Relaxed structures from a DFT study of Cl on O's site in amorphous Ga-Zn oxide (Ga:Zn = 1:5)

They can include metastable forms and reference structures, such as a clean host or a free molecule. Learned potentials proposed many of the starting structures, and made any amorphous part.

A periodic cell (ClGa12O77Zn60, charge +1), relaxed in r2SCAN:
150
Lattice="12.4306 0 0 0 12.4306 0 0 0 12.4306" pbc="T T T"
O 6.247 6.41 0.146
O 4.74 3.171 0.216
Zn 4.948 5.093 0.713
Ga 7.591 7.481 0.732
Zn 5.845 1.666 0.778
O 9.125 6.511 0.843
Zn 0.377 1.552 0.863
Zn 3.145 2.364 0.918
O 5.643 10.427 0.953
Ga 3.998 11.304 1.03
Zn 10.072 2.967 1.07
Zn 0.487 7.174 1.092
O 0.838 9.104 1.148
Zn 10.17 12.056 1.244
O 4.214 0.691 1.433
O 9.94 10.017 1.483
O 11.997 0.027 1.74
O 1.601 2.703 1.982
O 3.809 7.904 1.96
O 11.206 4.242 2.205
Zn 11.633 9.446 2.17
Zn 8.121 10.266 2.224
O 8.422 12.138 2.158
Zn 10.33 6.039 2.258
O 7.302 8.465 2.3
Zn 0.726 4.379 2.388
Zn 5.277 9.081 2.395
O 1.648 6.061 2.477
Zn 2.284 9.103 2.481
O 4.6 4.993 2.551
O 11.584 7.458 2.622
O 3.244 10.779 2.611
O 6.248 1.931 2.745
O 9.006 2.674 2.712
Ga 3.484 6.414 2.938
Ga 7.941 1.199 3.061
Zn 4.753 0.729 3.246
Zn 5.544 3.622 3.488
Ga 12.381 12.404 3.525
O 9.072 6.06 3.802
Zn 2.057 2.366 3.912
Zn 11.177 3.044 3.891
Zn 8.595 4.148 3.902
Zn 7.769 7.44 3.853
O 12.074 10.561 3.868
Zn 0.457 6.972 3.954
O 1.562 0.546 4.179
O 11.081 1.115 4.208
O 5.338 9.59 4.244
O 1.765 8.331 4.296
O 0.635 3.669 4.364
O 3.875 2.994 4.494
Zn 3.881 10.802 4.513
O 3.989 6.543 4.744
O 7.963 0.629 4.864
O 6.909 4 4.852
Cl 8.47 9.822 4.932
Zn 10.624 10.023 4.909
O 4.968 0.111 4.984
O 10.106 3.931 5.333
Zn 10.199 5.891 5.407
Zn 5.158 8.146 5.407
Zn 0.955 9.674 5.437
Zn 9.786 1 5.498
Zn 3.892 4.7 5.467
O 12.167 6.192 5.629
O 6.917 7.233 5.569
O 2.515 10.776 5.878
Ga 6.578 0.139 5.987
Zn 4.468 1.887 5.97
Ga 0.66 4.549 5.958
Zn 2.584 7.238 6.006
Zn 1.712 0.119 6.082
Zn 6.511 5.449 6.12
O 2.285 5.237 6.426
O 11.618 9.506 6.432
Zn 7.735 3.056 6.49
O 12.399 0.06 6.932
O 2.872 1.485 6.898
O 6.219 1.828 6.863
Zn 8.17 7.963 6.867
O 9.283 1.954 7.036
O 9.805 7.007 6.952
Zn 11.769 7.67 7.11
Zn 10.549 3.416 7.236
O 4.937 4.786 7.227
O 4.331 8.234 7.15
O 1.517 8.339 7.188
O 0.131 3.486 7.384
Zn 3.039 9.708 7.409
O 6.524 11.405 7.357
O 7.849 4.795 7.506
Zn 11.336 11.077 7.541
Zn 0.097 1.526 8.132
Zn 3.236 4.901 8.193
O 9.652 11.403 8.244
Zn 9.395 5.706 8.412
O 7.482 8.77 8.439
Zn 7.952 10.648 8.463
Zn 9.536 0.856 8.618
Zn 5.514 8.202 8.608
Ga 3.261 1.474 8.65
Zn 6.33 4.959 8.735
Zn 6.325 1.848 8.835
Zn 0.085 4.946 8.912
O 12.004 6.964 8.924
Zn 5.315 11.517 8.908
O 10.568 4.311 8.966
Zn 1.483 7.702 9.012
O 3.583 10.673 8.955
O 1.96 5.827 9.213
O 4.773 0.87 9.39
O 1.601 1.098 9.407
O 11.139 1.478 9.513
O 3.161 3.234 9.474
O 6.234 6.653 9.605
O 8.006 1.3 9.693
O 6.248 3.502 9.984
Zn 7.848 7.749 10.083
O 9.477 6.658 10.211
O 6.86 11.148 10.258
Ga 1.625 2.656 10.48
Ga 3.329 9.757 10.534
Zn 10.933 3.132 10.628
O 0.422 3.951 10.647
Ga 11.288 7.269 10.594
O 1.827 8.751 10.571
O 4.913 8.786 10.592
Zn 4.506 3.755 10.806
Zn 7.741 2.839 11.049
Ga 7.885 0.031 11.086
Zn 11.183 0.24 11.053
Zn 4.974 6.907 11.145
Zn 1.865 12.301 11.08
Zn 1.757 5.689 11.153
O 11.122 8.952 11.166
O 0.196 11.488 11.191
O 3.68 5.495 11.555
Zn 6.219 9.898 11.631
Zn 9.173 5.505 11.705
Zn 0.449 9.68 11.705
O 9.495 11.755 11.681
O 9.294 3.679 11.758
O 0.074 6.453 11.802
O 7.864 8.756 11.793
O 3.23 11.113 11.803
O 1.941 1.646 11.978
Zn 9.626 9.758 11.966
O 7.374 1.328 12.263
O 11.179 1.896 12.309

A periodic cell (ClGa12O77Zn60, charge +1), relaxed in HSE06:
150
Lattice="12.4306 0 0 0 12.4306 0 0 0 12.4306" pbc="T T T"
O 4.73 3.174 0.225
O 6.252 6.408 0.152
Zn 4.935 5.1 0.718
Ga 7.589 7.483 0.733
Zn 5.844 1.678 0.774
O 9.11 6.503 0.845
Zn 0.374 1.547 0.87
Zn 3.144 2.334 0.917
O 5.634 10.419 0.945
Ga 3.998 11.297 1.021
Zn 10.072 2.983 1.064
Zn 0.489 7.185 1.087
O 0.836 9.111 1.144
Zn 10.161 12.051 1.247
O 4.225 0.677 1.424
O 9.943 10.016 1.482
O 11.984 0.035 1.757
O 1.605 2.699 1.984
O 3.803 7.903 1.968
O 11.206 4.244 2.206
Zn 11.64 9.453 2.176
Zn 8.138 10.258 2.238
O 8.416 12.137 2.166
Zn 10.327 6.045 2.254
O 7.302 8.46 2.298
Zn 0.729 4.372 2.387
Zn 5.271 9.085 2.395
O 1.649 6.058 2.472
Zn 2.285 9.107 2.478
O 4.606 5.009 2.558
O 11.584 7.46 2.61
O 3.256 10.779 2.605
O 6.251 1.933 2.738
O 9.002 2.672 2.708
Ga 3.478 6.417 2.943
Ga 7.941 1.202 3.055
Zn 4.782 0.714 3.23
Zn 5.538 3.622 3.489
Ga 12.37 12.405 3.536
O 9.076 6.059 3.798
Zn 7.767 7.431 3.848
Zn 2.049 2.367 3.914
Zn 11.184 3.049 3.897
Zn 8.598 4.147 3.901
Zn 0.456 6.973 3.939
O 12.058 10.566 3.876
O 1.547 0.551 4.188
O 11.085 1.122 4.227
O 5.335 9.581 4.246
O 1.755 8.332 4.295
O 0.637 3.679 4.365
O 3.874 3.002 4.5
Zn 3.885 10.796 4.512
O 3.978 6.543 4.745
O 6.911 4.004 4.847
O 7.95 0.627 4.855
Cl 8.471 9.825 4.931
Zn 10.629 10.02 4.936
O 4.976 0.11 4.974
O 10.105 3.933 5.332
Zn 10.2 5.888 5.401
Zn 5.16 8.137 5.409
Zn 9.761 1.008 5.484
Zn 3.881 4.707 5.476
Zn 0.961 9.665 5.456
O 12.166 6.193 5.621
O 6.92 7.23 5.564
O 2.52 10.774 5.878
Ga 6.574 0.146 5.989
Zn 4.462 1.872 5.956
Ga 0.653 4.554 5.956
Zn 2.579 7.239 6.008
Zn 1.715 0.114 6.087
Zn 6.52 5.446 6.121
O 2.273 5.239 6.428
Zn 7.728 3.059 6.491
O 11.619 9.504 6.452
O 2.88 1.481 6.906
O 6.216 1.829 6.86
O 9.798 7 6.946
Zn 8.17 7.968 6.856
O 12.416 0.04 6.96
O 9.281 1.958 7.03
Zn 11.756 7.662 7.109
Zn 10.549 3.412 7.236
O 4.933 4.802 7.227
O 4.341 8.237 7.152
O 1.526 8.35 7.19
O 0.128 3.489 7.374
Zn 3.054 9.711 7.406
O 6.527 11.42 7.36
O 7.846 4.796 7.509
Zn 11.358 11.062 7.587
Zn 0.102 1.518 8.139
Zn 3.221 4.89 8.189
O 9.655 11.402 8.241
Zn 9.398 5.708 8.415
O 7.493 8.772 8.433
Zn 7.951 10.654 8.461
Zn 9.533 0.856 8.608
Zn 5.521 8.204 8.613
Ga 3.262 1.482 8.653
Zn 6.326 4.961 8.733
Zn 6.324 1.849 8.838
Zn 0.082 4.942 8.915
O 11.998 6.965 8.922
Zn 5.318 11.527 8.916
O 10.571 4.314 8.959
Zn 1.473 7.7 9.006
O 3.597 10.664 8.959
O 1.954 5.829 9.209
O 4.769 0.878 9.387
O 1.609 1.106 9.41
O 11.133 1.479 9.508
O 3.16 3.233 9.483
O 6.244 6.655 9.604
O 8.005 1.291 9.69
O 6.25 3.504 9.982
Zn 7.856 7.755 10.08
O 9.482 6.657 10.216
O 6.862 11.15 10.265
Ga 1.628 2.653 10.485
Ga 3.332 9.753 10.533
Zn 10.938 3.13 10.626
O 0.43 3.946 10.646
Ga 11.29 7.271 10.59
O 1.829 8.76 10.556
O 4.91 8.782 10.594
Zn 4.512 3.75 10.814
Zn 7.745 2.827 11.042
Ga 7.888 0.03 11.083
Zn 11.182 0.247 11.055
Zn 1.759 5.689 11.142
Zn 4.991 6.903 11.148
Zn 1.863 12.298 11.08
O 11.12 8.954 11.15
O 0.194 11.492 11.185
O 3.686 5.495 11.551
Zn 6.22 9.89 11.627
O 9.293 3.682 11.747
Zn 9.165 5.506 11.707
Zn 0.449 9.681 11.69
O 9.493 11.758 11.682
O 0.075 6.461 11.796
O 7.867 8.753 11.796
O 3.225 11.105 11.801
O 1.935 1.643 11.977
Zn 9.633 9.76 11.966
O 7.363 1.322 12.251
O 11.182 1.9 12.312

A periodic cell (Ga12O78Zn60), relaxed in r2SCAN:
150
Lattice="12.4306 0 0 0 12.4306 0 0 0 12.4306" pbc="T T T"
O 6.33 6.392 0.081
O 4.774 3.176 0.227
Zn 5.005 5.127 0.694
Ga 7.64 7.504 0.718
Zn 5.876 1.661 0.809
O 9.197 6.551 0.789
Zn 0.378 1.546 0.936
Zn 3.172 2.376 0.938
O 5.542 10.374 0.865
Ga 3.952 11.29 1
Zn 10.084 2.945 1.105
Zn 0.51 7.12 1.11
O 0.868 9.055 1.149
Zn 10.114 11.988 1.323
O 4.233 0.678 1.414
O 9.991 9.965 1.558
O 11.87 0.144 1.884
O 1.635 2.693 2.019
O 3.844 7.876 1.966
O 11.186 4.186 2.248
Zn 10.332 5.992 2.238
Zn 11.696 9.401 2.209
O 7.311 8.445 2.277
Zn 5.357 9.061 2.342
O 8.419 12.019 2.301
Zn 0.681 4.328 2.469
O 4.637 4.972 2.526
O 1.669 5.997 2.497
Zn 2.328 9.069 2.473
O 11.613 7.398 2.623
O 3.16 10.812 2.577
O 6.291 1.885 2.78
O 9.055 2.589 2.788
Zn 8.38 10.129 2.761
Ga 3.508 6.379 2.932
Zn 4.77 0.691 3.223
Ga 7.982 1.118 3.162
Zn 5.551 3.592 3.485
Ga 12.248 12.373 3.667
O 9.077 6.008 3.762
Zn 2.041 2.321 3.938
Zn 8.599 4.119 3.921
Zn 7.929 7.537 3.884
O 12.016 10.504 3.927
Zn 11.077 2.871 4.02
Zn 0.487 6.931 3.96
O 1.465 0.532 4.235
O 5.322 9.631 4.183
O 1.773 8.316 4.283
O 0.564 3.57 4.403
O 10.937 0.963 4.489
O 3.857 3.007 4.491
Zn 3.827 10.782 4.457
O 4.005 6.538 4.734
O 8.761 9.243 4.65
Zn 10.507 9.743 4.831
O 7.895 0.491 4.933
O 6.897 3.985 4.861
O 4.861 0.124 4.981
Zn 5.202 8.169 5.339
O 10.103 3.964 5.351
Zn 10.21 5.909 5.367
Zn 0.918 9.662 5.401
Zn 3.937 4.712 5.479
O 12.191 6.164 5.629
O 6.926 7.262 5.55
Zn 9.657 0.541 5.819
O 2.494 10.745 5.85
Ga 6.455 0.098 5.985
Zn 4.437 1.923 5.977
Ga 0.66 4.511 5.961
Zn 2.605 7.233 5.984
Zn 1.758 0.102 6.115
Zn 6.592 5.493 6.115
O 2.293 5.206 6.409
O 11.584 9.448 6.409
Zn 7.712 3.03 6.47
Zn 8.324 8.248 6.543
O 2.876 1.491 6.948
O 6.179 1.804 6.872
O 9.804 7.027 6.909
O 9.248 2.004 7.037
O 0.085 0.032 7.068
Zn 11.764 7.631 7.104
O 4.377 8.27 7.099
Zn 10.526 3.43 7.22
O 4.958 4.8 7.236
O 1.541 8.326 7.169
O 6.384 11.352 7.336
O 0.126 3.478 7.412
Zn 3.061 9.704 7.383
Zn 11.344 11.075 7.36
O 7.862 4.773 7.494
O 9.525 11.65 7.576
Zn 0.102 1.554 8.177
Zn 3.251 4.892 8.185
O 7.637 8.831 8.292
Zn 7.956 10.734 8.28
Zn 9.394 5.736 8.359
Zn 5.651 8.227 8.476
Zn 9.534 0.937 8.62
Ga 3.267 1.464 8.698
Zn 6.363 4.977 8.726
Zn 6.323 1.85 8.836
Zn 0.08 4.944 8.919
O 12.02 6.96 8.927
O 3.533 10.704 8.937
O 10.552 4.317 8.969
Zn 1.493 7.703 8.988
Zn 5.289 11.502 8.959
O 1.976 5.824 9.197
O 4.784 0.87 9.443
O 1.603 1.109 9.46
O 3.173 3.234 9.507
O 6.337 6.714 9.529
O 11.122 1.438 9.552
O 7.997 1.257 9.704
O 6.277 3.509 9.978
Zn 7.957 7.844 9.971
O 9.504 6.657 10.189
O 6.908 11.121 10.202
Ga 1.637 2.673 10.529
O 4.935 8.802 10.508
Ga 3.334 9.749 10.504
Zn 10.934 3.147 10.639
O 0.419 3.955 10.642
Ga 11.302 7.266 10.6
O 1.83 8.742 10.56
Zn 4.538 3.758 10.814
Zn 7.747 2.81 11.061
Zn 1.819 5.745 11.135
Zn 5.076 6.926 11.07
Zn 1.835 12.311 11.094
Ga 7.887 12.419 11.104
Zn 11.178 0.263 11.152
O 11.12 8.959 11.159
O 0.177 11.502 11.353
O 3.751 5.53 11.519
Zn 6.242 9.877 11.6
Zn 9.133 5.503 11.67
O 7.891 8.754 11.742
Zn 0.459 9.658 11.718
O 9.495 11.727 11.719
O 9.279 3.674 11.788
O 0.122 6.465 11.788
O 3.193 11.11 11.767
O 1.938 1.656 12.023
Zn 9.635 9.718 12.061
O 7.392 1.295 12.278
O 11.218 1.936 12.313

A periodic cell (Ga12O78Zn60), relaxed in HSE06:
150
Lattice="12.4306 0 0 0 12.4306 0 0 0 12.4306" pbc="T T T"
O 6.33 6.389 0.091
O 4.765 3.175 0.234
Zn 4.992 5.129 0.699
Ga 7.634 7.502 0.722
Zn 5.877 1.674 0.808
O 9.179 6.54 0.792
Zn 0.374 1.538 0.939
Zn 3.17 2.343 0.935
O 5.539 10.369 0.865
Ga 3.956 11.284 0.995
Zn 10.086 2.963 1.096
Zn 0.508 7.133 1.101
O 0.863 9.063 1.143
Zn 10.106 11.982 1.33
O 4.247 0.666 1.41
O 9.99 9.965 1.556
O 11.865 0.139 1.891
O 1.636 2.687 2.017
O 3.836 7.873 1.97
O 11.187 4.193 2.242
Zn 10.33 6.001 2.236
Zn 11.698 9.409 2.211
O 7.308 8.44 2.276
Zn 5.35 9.06 2.345
O 8.419 12.022 2.316
Zn 0.684 4.321 2.463
O 4.638 4.983 2.533
O 1.668 5.995 2.49
Zn 2.327 9.073 2.465
O 11.613 7.402 2.611
O 3.171 10.811 2.572
O 6.301 1.888 2.776
O 9.054 2.594 2.784
Zn 8.384 10.125 2.763
Ga 3.501 6.381 2.934
Zn 4.811 0.674 3.211
Ga 7.991 1.125 3.164
Zn 5.546 3.593 3.488
Ga 12.244 12.37 3.67
O 9.082 6.013 3.761
Zn 2.033 2.322 3.937
Zn 8.604 4.126 3.917
Zn 0.487 6.933 3.943
Zn 7.934 7.543 3.886
O 12.008 10.505 3.933
Zn 11.08 2.875 4.021
O 1.452 0.536 4.242
O 5.311 9.618 4.186
O 1.764 8.317 4.28
O 0.565 3.578 4.401
O 10.94 0.965 4.488
O 3.858 3.011 4.498
Zn 3.827 10.778 4.458
O 8.771 9.245 4.647
O 3.991 6.536 4.733
O 7.894 0.502 4.934
O 6.902 3.989 4.854
Zn 10.515 9.738 4.857
O 4.881 0.119 4.973
O 10.104 3.966 5.349
Zn 5.203 8.157 5.345
Zn 10.214 5.907 5.361
Zn 0.925 9.66 5.411
Zn 3.923 4.716 5.486
O 6.928 7.257 5.548
O 12.193 6.166 5.618
Zn 9.655 0.558 5.818
O 2.498 10.748 5.853
Ga 6.462 0.108 5.99
Zn 4.433 1.902 5.963
Ga 0.653 4.514 5.957
Zn 2.596 7.235 5.982
Zn 1.75 0.1 6.119
Zn 6.598 5.488 6.113
O 2.28 5.206 6.41
O 11.59 9.452 6.428
Zn 7.708 3.034 6.47
Zn 8.318 8.235 6.547
O 6.177 1.807 6.871
O 9.803 7.021 6.903
O 2.884 1.483 6.951
O 9.248 2.01 7.037
O 0.083 0.025 7.078
Zn 11.757 7.628 7.103
O 4.386 8.275 7.103
Zn 10.527 3.431 7.218
O 4.952 4.814 7.236
O 1.55 8.334 7.172
O 6.393 11.372 7.344
O 0.123 3.48 7.401
Zn 3.071 9.707 7.381
Zn 11.352 11.067 7.403
O 7.859 4.774 7.498
O 9.533 11.646 7.587
Zn 0.104 1.546 8.184
Zn 3.235 4.882 8.18
O 7.643 8.834 8.293
Zn 7.955 10.737 8.283
Zn 9.396 5.738 8.361
Zn 5.652 8.227 8.486
Zn 9.529 0.94 8.614
Ga 3.266 1.473 8.697
Zn 6.357 4.978 8.722
Zn 6.32 1.849 8.839
Zn 0.078 4.941 8.922
O 12.015 6.964 8.924
O 3.55 10.69 8.943
O 10.557 4.322 8.961
Zn 1.485 7.701 8.984
Zn 5.292 11.512 8.965
O 1.97 5.826 9.195
O 4.778 0.878 9.436
O 1.61 1.115 9.459
O 11.117 1.44 9.548
O 3.171 3.232 9.515
O 6.34 6.713 9.531
O 7.995 1.248 9.702
O 6.278 3.512 9.976
Zn 7.958 7.844 9.974
O 9.508 6.658 10.191
O 6.906 11.125 10.215
Ga 1.639 2.667 10.531
O 1.832 8.75 10.548
O 4.932 8.796 10.519
Ga 3.338 9.745 10.506
Zn 10.94 3.144 10.636
O 0.427 3.949 10.64
Ga 11.303 7.27 10.595
Zn 4.542 3.751 10.821
Zn 7.751 2.801 11.053
Zn 1.819 5.742 11.126
Zn 5.087 6.921 11.078
O 11.115 8.959 11.147
Zn 1.836 12.306 11.093
Ga 7.888 12.421 11.104
Zn 11.177 0.267 11.152
O 0.176 11.505 11.332
O 3.753 5.526 11.517
Zn 6.242 9.87 11.602
Zn 9.128 5.506 11.671
O 7.892 8.748 11.747
Zn 0.457 9.661 11.703
O 9.492 11.731 11.717
O 9.28 3.678 11.773
O 0.12 6.47 11.781
O 3.193 11.102 11.768
O 1.934 1.65 12.019
Zn 9.637 9.719 12.061
O 7.381 1.293 12.266
O 11.219 1.935 12.318

A periodic cell (ClGa12O77Zn60, charge -1), relaxed in r2SCAN:
150
Lattice="12.4306 0 0 0 12.4306 0 0 0 12.4306" pbc="T T T"
O 6.268 6.392 0.097
O 4.733 3.176 0.222
Zn 4.954 5.108 0.702
Ga 7.594 7.489 0.693
Zn 5.838 1.657 0.775
O 9.135 6.529 0.808
Zn 0.369 1.551 0.872
Zn 3.143 2.372 0.943
O 5.592 10.412 0.915
Ga 3.966 11.3 1.008
Zn 10.087 2.958 1.067
Zn 0.448 7.202 1.082
O 0.806 9.123 1.169
Zn 10.163 12.047 1.284
O 4.199 0.683 1.423
O 9.956 10 1.484
O 11.988 0.041 1.752
O 3.788 7.908 1.941
O 1.597 2.719 1.994
O 11.192 4.251 2.211
Zn 10.314 6.041 2.242
O 8.412 12.116 2.206
O 7.269 8.444 2.255
Zn 11.626 9.475 2.304
Zn 8.201 10.22 2.33
Zn 0.704 4.391 2.392
Zn 5.278 9.072 2.362
O 4.61 5.009 2.539
O 1.636 6.07 2.458
Zn 2.262 9.108 2.488
O 8.942 2.696 2.629
O 11.574 7.45 2.604
O 3.222 10.786 2.594
O 6.222 1.91 2.729
Ga 3.463 6.415 2.917
Ga 7.945 1.208 3.075
Zn 4.751 0.693 3.24
Zn 5.535 3.609 3.47
Ga 12.354 0.02 3.553
O 9.054 6.043 3.771
Zn 7.756 7.427 3.84
Zn 2.042 2.391 3.934
Zn 11.174 3.064 3.942
Zn 8.609 4.135 3.868
O 12.072 10.604 3.907
Zn 0.427 6.99 3.954
O 1.566 0.575 4.194
O 11.08 1.197 4.215
O 5.315 9.564 4.216
O 1.733 8.348 4.296
O 0.65 3.726 4.37
O 3.872 3.023 4.501
Zn 3.866 10.773 4.495
O 3.953 6.553 4.721
O 6.921 3.945 4.819
Cl 8.565 9.524 4.803
O 7.926 0.757 4.881
O 4.958 0.095 4.988
Zn 10.58 10.687 5.205
O 10.086 3.978 5.339
Zn 10.178 5.924 5.391
Zn 5.164 8.114 5.384
Zn 0.858 9.71 5.419
Zn 3.89 4.729 5.473
Zn 9.864 0.497 5.579
O 12.147 6.223 5.636
O 6.879 7.151 5.565
O 2.502 10.752 5.838
Ga 6.585 0.139 5.974
Zn 4.49 1.908 5.96
Ga 0.655 4.597 5.966
Zn 2.554 7.277 5.974
Zn 1.747 0.108 6.087
Zn 6.563 5.357 6.118
Zn 7.843 2.914 6.364
O 2.284 5.274 6.436
O 11.591 9.54 6.469
Zn 8.151 7.994 6.796
O 2.907 1.496 6.905
O 6.227 1.826 6.864
O 9.39 1.858 6.95
O 9.755 6.982 6.965
Zn 11.684 7.738 7.111
O 4.346 8.258 7.127
O 0.13 12.426 7.096
Zn 10.572 3.356 7.2
O 4.93 4.775 7.228
O 1.533 8.36 7.192
O 0.155 3.504 7.38
Zn 3.025 9.718 7.383
O 6.598 11.412 7.356
O 7.86 4.67 7.494
Zn 11.236 11.159 7.567
Zn 0.125 1.541 8.149
Zn 3.237 4.924 8.194
Zn 9.373 5.649 8.377
O 7.495 8.795 8.398
Zn 8.027 10.668 8.475
Zn 9.554 0.853 8.579
Zn 5.533 8.223 8.573
Ga 3.287 1.484 8.656
Zn 6.348 4.946 8.708
O 9.75 11.354 8.72
Zn 6.351 1.876 8.819
O 10.578 4.289 8.94
Zn 0.078 4.956 8.899
O 11.996 6.971 8.903
O 3.617 10.677 8.924
Zn 5.352 11.525 8.887
Zn 1.466 7.721 8.995
O 1.96 5.847 9.215
O 4.805 0.879 9.384
O 1.639 1.112 9.437
O 11.156 1.496 9.514
O 3.174 3.249 9.48
O 6.253 6.658 9.558
O 8.029 1.319 9.68
O 6.252 3.517 9.993
Zn 7.875 7.766 10.029
O 9.477 6.645 10.18
O 6.857 11.16 10.259
Ga 1.641 2.672 10.496
Ga 3.329 9.768 10.502
Zn 10.94 3.136 10.62
O 0.439 3.971 10.643
Ga 11.279 7.274 10.572
O 1.817 8.777 10.559
O 4.911 8.785 10.568
Zn 4.515 3.762 10.81
Zn 11.147 0.22 11.016
Zn 7.747 2.838 11.046
Ga 7.904 0.034 11.064
Zn 1.754 5.702 11.148
Zn 4.993 6.902 11.1
Zn 1.843 12.317 11.08
O 11.118 8.95 11.163
O 0.182 11.505 11.244
O 3.686 5.509 11.546
Zn 6.221 9.902 11.615
O 9.297 3.684 11.746
Zn 9.164 5.506 11.681
Zn 0.436 9.69 11.728
O 9.486 11.778 11.745
O 0.07 6.468 11.788
O 7.868 8.759 11.75
O 3.214 11.123 11.773
O 1.943 1.663 11.996
Zn 9.633 9.776 11.97
O 7.351 1.324 12.236
O 11.194 1.919 12.292

A periodic cell (ClGa12O77Zn60, charge -1), relaxed in HSE06:
150
Lattice="12.4306 0 0 0 12.4306 0 0 0 12.4306" pbc="T T T"
O 6.27 6.39 0.106
O 4.724 3.178 0.23
Zn 4.939 5.114 0.707
Ga 7.589 7.491 0.697
Zn 5.842 1.672 0.773
O 9.117 6.519 0.813
Zn 0.364 1.542 0.876
Zn 3.142 2.339 0.941
O 5.589 10.404 0.91
Ga 3.972 11.293 0.999
Zn 10.085 2.98 1.061
Zn 0.454 7.209 1.077
O 0.809 9.126 1.165
Zn 10.152 12.044 1.293
O 4.214 0.669 1.415
O 9.953 10.001 1.488
O 11.977 0.042 1.762
O 3.784 7.903 1.948
O 1.601 2.715 1.994
O 11.194 4.259 2.211
Zn 10.311 6.05 2.24
O 8.406 12.121 2.223
O 7.266 8.44 2.254
Zn 11.633 9.481 2.3
Zn 8.209 10.22 2.346
Zn 0.707 4.383 2.392
Zn 5.27 9.073 2.363
O 4.611 5.02 2.545
O 1.637 6.065 2.455
Zn 2.264 9.111 2.486
O 8.932 2.709 2.619
O 11.576 7.452 2.591
O 3.241 10.783 2.588
O 6.229 1.916 2.722
Ga 3.457 6.417 2.923
Ga 7.953 1.221 3.079
Zn 4.79 0.677 3.224
Zn 5.529 3.61 3.473
Ga 12.338 0.022 3.561
O 9.058 6.049 3.769
Zn 7.758 7.429 3.841
Zn 2.033 2.389 3.934
Zn 11.177 3.071 3.947
Zn 8.61 4.143 3.867
Zn 0.425 6.994 3.941
O 12.078 10.602 3.902
O 1.546 0.579 4.202
O 11.071 1.208 4.2
O 5.309 9.549 4.22
O 1.729 8.344 4.295
O 0.651 3.732 4.37
O 3.872 3.027 4.506
Zn 3.871 10.767 4.498
O 3.942 6.548 4.723
O 6.922 3.952 4.812
Cl 8.546 9.519 4.801
O 7.914 0.786 4.882
O 4.974 0.091 4.976
Zn 10.582 10.678 5.201
O 10.082 3.983 5.338
Zn 10.178 5.925 5.387
Zn 5.165 8.099 5.389
Zn 0.86 9.707 5.424
Zn 3.879 4.731 5.483
Zn 9.865 0.492 5.58
O 12.147 6.221 5.626
O 6.882 7.145 5.564
O 2.507 10.752 5.837
Zn 4.484 1.886 5.945
Ga 6.59 0.149 5.975
Ga 0.647 4.599 5.963
Zn 2.544 7.276 5.974
Zn 1.743 0.104 6.09
Zn 6.573 5.351 6.122
Zn 7.839 2.906 6.357
O 2.271 5.272 6.436
O 11.593 9.527 6.467
Zn 8.152 8 6.787
O 2.915 1.491 6.911
O 6.219 1.827 6.863
O 9.389 1.862 6.955
O 9.747 6.975 6.963
Zn 11.668 7.734 7.111
O 4.359 8.263 7.131
O 0.144 12.415 7.119
Zn 10.569 3.356 7.2
O 4.926 4.791 7.23
O 1.547 8.368 7.196
O 0.148 3.508 7.371
Zn 3.036 9.72 7.379
O 6.603 11.43 7.358
O 7.857 4.669 7.501
Zn 11.232 11.151 7.561
Zn 0.126 1.528 8.162
Zn 3.221 4.913 8.189
Zn 9.374 5.649 8.381
O 7.505 8.797 8.395
Zn 8.027 10.674 8.47
Zn 9.555 0.851 8.579
Zn 5.542 8.225 8.579
Ga 3.287 1.492 8.657
Zn 6.343 4.946 8.707
O 9.75 11.356 8.729
Zn 6.35 1.877 8.82
O 10.582 4.293 8.937
Zn 0.075 4.953 8.901
O 11.99 6.975 8.903
O 3.636 10.665 8.928
Zn 5.357 11.535 8.894
Zn 1.456 7.721 8.99
O 1.954 5.849 9.21
O 4.8 0.886 9.379
O 1.649 1.118 9.442
O 11.154 1.499 9.518
O 3.173 3.248 9.487
O 6.264 6.659 9.559
O 8.026 1.311 9.678
O 6.253 3.519 9.993
Zn 7.883 7.773 10.027
O 9.482 6.646 10.185
O 6.856 11.161 10.267
Ga 1.645 2.668 10.5
O 1.821 8.785 10.547
Ga 3.334 9.764 10.5
Zn 10.945 3.135 10.621
O 0.45 3.967 10.642
Ga 11.282 7.278 10.57
O 4.909 8.778 10.573
Zn 4.52 3.754 10.819
Zn 11.146 0.222 11.02
Zn 7.752 2.825 11.039
Ga 7.907 0.032 11.06
Zn 1.756 5.7 11.136
Zn 5.011 6.896 11.103
Zn 1.845 12.315 11.08
O 11.117 8.946 11.165
O 0.184 11.514 11.258
O 3.692 5.507 11.54
Zn 6.222 9.894 11.612
O 9.293 3.691 11.734
Zn 9.156 5.511 11.683
Zn 0.439 9.692 11.715
O 9.482 11.781 11.749
O 0.072 6.472 11.782
O 7.87 8.754 11.755
O 3.216 11.116 11.77
O 1.938 1.661 11.995
Zn 9.638 9.779 11.975
O 7.34 1.316 12.223
O 11.194 1.926 12.298
